Relaxed structures: Fd-3m LiGa(100) on I4/mmm Pt2Si(100)

4 cells of LiGa(100) on 3 of Pt2Si(100), with [001] along [001]; the film is strained by −3.0% and −3.8% in the plane and +3.4% along its normal. The learned potential PET-MAD placed the film on the substrate, for up to three pairs of terminations. DFT then relaxed up to 6 Å on each side of the interface, with the rest of the substrate held and the rest of the film rigid, and the same atoms of each slab alone.

The interface (32 Ga, 32 Li, 36 Pt and 18 Si atoms), relaxed in r2SCAN+rVV10:
118
Lattice="0 5.9544 0 -11.8137 0 0 0 0 38.4" pbc="T T F"
Si -9.845 2.977 7.435
Si -5.907 2.977 7.435
Si -1.97 2.977 7.435
Pt -7.878 1.571 7.508
Pt -3.94 1.571 7.508
Pt -0.002 1.571 7.508
Pt -7.878 4.379 7.513
Pt -3.94 4.379 7.513
Pt -0.002 4.379 7.513
Si -7.876 0.001 9.329
Si -3.938 0.001 9.329
Si 0 0.001 9.329
Pt -9.845 1.473 9.45
Pt -5.907 1.473 9.45
Pt -1.969 1.473 9.45
Pt -9.846 4.484 9.452
Pt -5.908 4.484 9.452
Pt -1.97 4.484 9.452
Pt -7.876 1.482 11.391
Pt -3.938 1.482 11.391
Pt 0 1.482 11.391
Si -9.844 2.978 11.382
Si -5.906 2.978 11.382
Si -1.968 2.978 11.382
Pt -7.876 4.475 11.39
Pt -3.938 4.475 11.39
Pt 0 4.475 11.39
Si -0.002 0 13.315
Pt -9.833 4.454 13.35
Si -7.878 0.002 13.358
Si -3.927 0.003 13.362
Pt -9.822 1.497 13.356
Pt -5.913 1.492 13.376
Pt -1.977 1.508 13.355
Pt -5.893 4.471 13.369
Pt -1.988 4.456 13.362
Pt -11.797 1.564 15.219
Pt -0.008 4.391 15.22
Pt -3.917 1.515 15.316
Pt -7.882 4.442 15.302
Pt -7.915 1.479 15.372
Si -9.818 2.949 15.435
Si -5.892 2.985 15.355
Pt -3.879 4.486 15.384
Si -1.984 3.005 15.474
Si -11.792 0.014 16.924
Si -3.979 0.057 17.278
Pt -1.898 1.403 17.328
Pt -5.914 1.505 17.323
Pt -9.903 4.514 17.3
Pt -5.897 4.462 17.316
Si -7.823 5.908 17.25
Pt -10.03 1.439 17.603
Pt -1.596 4.431 17.676
Li -3.754 3.063 18.006
Li -8.033 2.977 18.143
Ga -11.693 2.949 18.694
Ga -5.868 2.953 19.435
Li -11.768 5.891 19.376
Li -5.88 5.928 19.427
Ga -8.972 5.893 19.48
Ga -2.745 5.89 19.462
Li -1.505 3.925 20.436
Li -10.316 1.798 20.578
Ga -7.434 1.542 20.885
Li -4.193 1.529 20.878
Li -7.495 4.347 20.946
Ga -4.309 4.329 20.883
Ga -1.375 1.426 20.986
Ga -10.35 4.379 20.963
Li -8.915 0.054 22.43
Li -2.812 5.77 22.417
Ga -5.855 5.913 22.436
Li -11.79 2.942 22.539
Li -5.854 2.913 22.47
Ga -11.769 5.886 22.498
Ga -8.898 2.9 22.581
Ga -2.829 2.946 22.575
Li -7.334 1.424 24.11
Ga -4.368 1.408 24.073
Li -1.422 1.379 24.135
Ga -7.347 4.436 24.071
Li -4.393 4.422 24.108
Li -10.304 4.46 24.142
Ga -10.317 1.424 24.169
Ga -1.418 4.42 24.177
Ga -11.77 2.922 25.75
Ga -5.863 2.922 25.75
Ga -8.816 5.899 25.75
Ga -2.909 5.899 25.75
Li -8.819 2.922 25.771
Li -2.912 2.922 25.771
Li -11.772 5.899 25.771
Li -5.865 5.899 25.771
Ga -7.341 1.433 27.341
Ga -1.434 1.433 27.341
Ga -10.294 4.411 27.341
Ga -4.387 4.411 27.341
Li -10.29 1.432 27.407
Li -4.384 1.432 27.407
Li -7.337 4.409 27.407
Li -1.43 4.409 27.407
Li -11.766 2.921 29.001
Ga -8.815 2.921 29.006
Li -5.859 2.921 29.001
Ga -2.908 2.921 29.006
Ga -11.768 5.898 29.006
Li -8.812 5.898 29.001
Ga -5.861 5.898 29.006
Li -2.905 5.898 29.001
Ga -10.291 1.431 30.578
Ga -4.384 1.431 30.578
Ga -7.337 4.408 30.578
Ga -1.431 4.408 30.578
Li -7.34 1.427 31.054
Li -1.434 1.427 31.054
Li -10.294 4.404 31.054
Li -4.387 4.404 31.054

The strained slab of Fd-3m LiGa(100) alone (32 Ga and 32 Li atoms), relaxed in r2SCAN+rVV10:
64
Lattice="0 5.9544 0 -11.8137 0 0 0 0 25.6" pbc="T T F"
Li -8.803 2.921 6.652
Li -2.896 2.921 6.652
Li -11.756 5.898 6.652
Li -5.849 5.898 6.652
Ga -11.755 2.922 7.162
Ga -5.849 2.922 7.162
Ga -8.802 5.899 7.162
Ga -2.895 5.899 7.162
Li -10.279 1.433 8.727
Ga -7.326 1.434 8.722
Li -4.372 1.433 8.727
Ga -1.419 1.434 8.722
Ga -10.28 4.411 8.722
Li -7.325 4.41 8.727
Ga -4.373 4.411 8.722
Li -1.418 4.41 8.727
Li -11.756 2.922 10.318
Li -5.849 2.922 10.318
Li -8.803 5.899 10.318
Li -2.896 5.899 10.318
Ga -8.804 2.923 10.375
Ga -2.897 2.923 10.375
Ga -11.758 5.9 10.375
Ga -5.851 5.9 10.375
Ga -10.281 1.433 11.97
Li -7.328 1.435 11.98
Ga -4.374 1.433 11.97
Li -1.421 1.435 11.98
Li -10.282 4.412 11.98
Ga -7.327 4.41 11.97
Li -4.375 4.412 11.98
Ga -1.421 4.41 11.97
Ga -11.757 2.922 13.588
Li -8.807 2.923 13.609
Ga -5.85 2.922 13.588
Li -2.9 2.923 13.609
Li -11.76 5.9 13.609
Ga -8.804 5.899 13.588
Li -5.853 5.9 13.609
Ga -2.897 5.899 13.588
Li -10.278 1.432 15.245
Ga -7.328 1.434 15.179
Li -4.371 1.432 15.245
Ga -1.421 1.434 15.179
Ga -10.282 4.411 15.179
Li -7.325 4.409 15.245
Ga -4.375 4.411 15.179
Li -1.418 4.409 15.245
Li -11.753 2.921 16.839
Ga -8.802 2.922 16.845
Li -5.846 2.921 16.839
Ga -2.895 2.922 16.845
Ga -11.756 5.899 16.845
Li -8.8 5.899 16.839
Ga -5.849 5.899 16.845
Li -2.893 5.899 16.839
Ga -10.278 1.431 18.416
Ga -4.372 1.431 18.416
Ga -7.325 4.409 18.416
Ga -1.418 4.409 18.416
Li -7.328 1.427 18.893
Li -1.421 1.427 18.893
Li -10.281 4.405 18.893
Li -4.375 4.405 18.893
